Relaxed structures: P63/mmc La(0001) on F-43m BP(110)

5 cells of La(0001) on 4 of BP(110), with [1-100] along [1-10]; the film is strained by −1.4% and −3.4% in the plane and +3.4% along its normal. The learned potential PET-MAD placed the film on the substrate, for up to three pairs of terminations. DFT then relaxed up to 6 Å on each side of the interface, with the rest of the substrate held and the rest of the film rigid, and the same atoms of each slab alone.

The interface (B56La20P56), relaxed in r2SCAN+rVV10:
132
Lattice="-6.4021 0 0 -3.201 -9.0539 0 0 0 46.08" pbc="T T F"
P -6.402 -7.967 7.011
P -3.201 -7.967 7.011
P -6.402 -3.44 7.011
P -3.201 -3.44 7.011
B -8.002 -7.024 7.482
B -4.801 -7.024 7.482
B -4.801 -2.498 7.482
B -1.599 -2.498 7.482
B -6.402 -9.05 8.73
B -3.201 -9.05 8.73
B -6.402 -4.523 8.73
B -3.201 -4.523 8.73
P -8.002 -5.627 8.752
P -4.801 -5.627 8.752
P -4.801 -1.1 8.752
P -1.6 -1.1 8.752
P -6.401 -7.926 10.35
P -3.2 -7.926 10.35
P -6.401 -3.399 10.35
P -3.2 -3.399 10.35
B -8.002 -6.792 10.363
B -4.801 -6.792 10.363
B -4.801 -2.265 10.363
B -1.599 -2.265 10.363
P -8.003 -5.659 11.956
P -4.802 -5.659 11.956
B -6.402 -4.527 11.956
B -3.201 -4.527 11.956
P -4.802 -1.132 11.956
P -1.601 -1.132 11.956
B -3.201 0 11.956
B 0 0 11.956
P -6.402 -7.922 13.557
P -3.201 -7.922 13.557
B -8.003 -6.79 13.557
B -4.802 -6.79 13.557
P -6.402 -3.395 13.557
P -3.201 -3.395 13.557
B -4.802 -2.264 13.557
B -1.601 -2.264 13.557
P -8.003 -5.659 15.157
P -4.802 -5.659 15.157
B -6.402 -4.527 15.157
B -3.201 -4.527 15.157
P -4.802 -1.132 15.157
P -1.601 -1.132 15.157
B -3.201 0 15.157
B 0 0 15.157
P -6.402 -7.922 16.758
P -3.201 -7.922 16.758
B -8.003 -6.79 16.758
B -4.802 -6.79 16.758
P -6.402 -3.395 16.758
P -3.201 -3.395 16.758
B -4.802 -2.264 16.758
B -1.601 -2.264 16.758
P -8.003 -5.659 18.358
P -4.802 -5.659 18.358
B -6.402 -4.527 18.358
B -3.201 -4.527 18.358
P -4.802 -1.132 18.358
P -1.601 -1.132 18.358
B -3.201 0 18.358
B 0 0 18.358
P -6.402 -7.922 19.959
P -3.201 -7.922 19.959
B -8.003 -6.79 19.959
B -4.802 -6.79 19.959
P -6.402 -3.395 19.959
P -3.201 -3.395 19.959
B -4.802 -2.264 19.959
B -1.601 -2.264 19.959
P -8.003 -5.659 21.559
P -4.802 -5.659 21.559
B -6.402 -4.527 21.559
B -3.201 -4.527 21.559
P -4.802 -1.132 21.559
P -1.601 -1.132 21.559
B -3.201 0 21.559
B 0 0 21.559
P -6.4 -3.391 23.145
P -6.401 -7.914 23.171
P -3.204 -7.92 23.161
B -8.008 -6.792 23.166
B -4.797 -6.79 23.166
P -3.2 -3.401 23.175
B -4.797 -2.259 23.162
B -1.603 -2.261 23.159
B -6.402 -4.546 24.711
B -6.405 -9.048 24.78
B -3.202 -9.037 24.764
P -8.002 -5.666 24.777
P -4.807 -5.67 24.779
B -3.207 -4.532 24.794
P -4.806 -1.119 24.766
P -1.599 -1.12 24.759
P -6.402 -3.388 26.273
B -4.819 -2.276 26.329
B -1.583 -2.284 26.319
P -3.203 -7.903 26.394
B -7.999 -6.8 26.404
B -4.811 -6.802 26.402
P -3.209 -3.372 26.398
P -6.399 -7.963 26.452
B -6.42 -4.599 27.704
B -9.591 -9.037 27.911
P -8.069 -5.564 27.988
P -4.804 -5.595 28.01
B -3.233 -4.4 28.034
P -4.863 -1.179 27.977
P -1.532 -1.21 27.96
B -3.174 -0.204 27.96
La -6.602 -7.341 29.775
La -6.587 -3.56 29.956
La -3.282 -2.082 30.245
La -3.302 -5.651 30.535
La -0.228 -0.213 30.502
La -1.269 -2.079 33.149
La -7.615 -5.608 33.191
La -4.66 -7.441 33.34
La -4.631 -3.762 33.275
La -4.485 -0.102 33.313
La -6.54 -7.478 36.268
La -3.339 -5.667 36.268
La -6.54 -3.856 36.268
La -3.339 -2.045 36.268
La -0.138 -0.234 36.268
La -8.71 -7.473 39.136
La -5.509 -5.662 39.136
La -2.308 -3.851 39.136
La -5.509 -2.04 39.136
La -2.308 -0.23 39.136

The strained slab of P63/mmc La(0001) alone (La20), relaxed in r2SCAN+rVV10:
20
Lattice="-6.4021 0 0 -3.201 -9.0539 0 0 0 22.4" pbc="T T F"
La -2.969 -5.694 6.763
La -6.154 -7.521 6.851
La -6.167 -3.85 6.863
La -2.975 -2.047 6.881
La -6.169 -0.267 6.892
La -4.209 -7.461 9.685
La -7.414 -5.688 9.66
La -4.2 -3.89 9.667
La -1.015 -2.05 9.687
La -4.205 -0.244 9.692
La -6.208 -7.503 12.73
La -3.007 -5.692 12.73
La -6.208 -3.881 12.73
La -3.007 -2.07 12.73
La -6.208 -0.26 12.73
La -8.377 -7.498 15.597
La -5.176 -5.687 15.597
La -1.975 -3.876 15.597
La -5.176 -2.065 15.597
La -1.975 -0.255 15.597
